Relaxed surfaces of ZrTaC2 (R-3m)

Miller indices refer to the conventional cell with roughly a = 3.2 Å, c = 15.9 Å. A slab's termination, or an adsorbate's site, needn't be the most stable one. Unless it was free, the lattice is the bulk crystal's, which may come from another functional.

A (10-14) slab with O added as an adsorbate (C16OTa8Zr8), relaxed in RPBE with the first 16 atoms held:
33
Lattice="6.5001 0 0 0 6.5224 0 0 0 21.9911" pbc="T T F"
C 0 3.38 6.25
C 3.25 3.38 6.25
Zr 1.625 1.658 6.346
Zr 4.875 1.658 6.346
C 0 6.484 6.294
C 3.25 6.484 6.294
Ta 1.625 4.93 6.459
Ta 4.875 4.93 6.459
C 1.625 4.968 8.519
C 4.875 4.968 8.519
Ta 0 0.054 8.636
Ta 3.25 0.054 8.636
C 1.625 1.601 8.585
C 4.875 1.601 8.585
Zr 0 3.255 8.636
Zr 3.25 3.255 8.636
Ta 4.875 1.611 10.835
Zr 4.875 4.945 10.849
C 3.253 0.062 10.905
C 6.497 0.062 10.905
Ta 1.625 1.605 10.864
Zr 1.625 4.944 10.871
C 0.001 3.222 10.954
C 3.249 3.222 10.954
Ta 3.286 3.199 13.002
Ta 6.464 3.199 13.002
C 1.625 1.728 13.137
Zr 0.006 -0.001 13.191
C 4.875 1.665 13.201
Zr 3.244 6.522 13.19
C 4.875 4.775 13.263
C 1.625 4.747 13.359
O 1.625 5.661 14.454

A (10-14) slab with O added as an adsorbate (C16OTa8Zr8), relaxed in RPBE with the first 16 atoms held:
33
Lattice="6.5001 0 0 0 6.5224 0 0 0 21.9911" pbc="T T F"
C 0 3.38 6.25
C 3.25 3.38 6.25
Zr 1.625 1.658 6.346
Zr 4.875 1.658 6.346
C 0 6.484 6.294
C 3.25 6.484 6.294
Ta 1.625 4.93 6.459
Ta 4.875 4.93 6.459
C 1.625 4.968 8.519
C 4.875 4.968 8.519
Ta 0 0.054 8.636
Ta 3.25 0.054 8.636
C 1.625 1.601 8.585
C 4.875 1.601 8.585
Zr 0 3.255 8.636
Zr 3.25 3.255 8.636
Ta 1.644 1.615 10.847
Ta 4.868 1.608 10.831
C 0.002 0.057 10.888
C 3.246 0.063 10.905
Zr 1.638 4.922 10.874
Zr 4.863 4.924 10.857
C 0 3.217 10.95
C 3.248 3.209 10.963
Ta 6.437 3.228 12.998
Zr 6.452 0.037 13.104
Ta 3.271 3.226 13.07
Zr 3.233 0.006 13.182
C 1.606 1.703 13.223
C 4.834 1.698 13.207
C 4.923 4.797 13.174
C 1.554 4.808 13.323
O 2.462 4.757 14.415
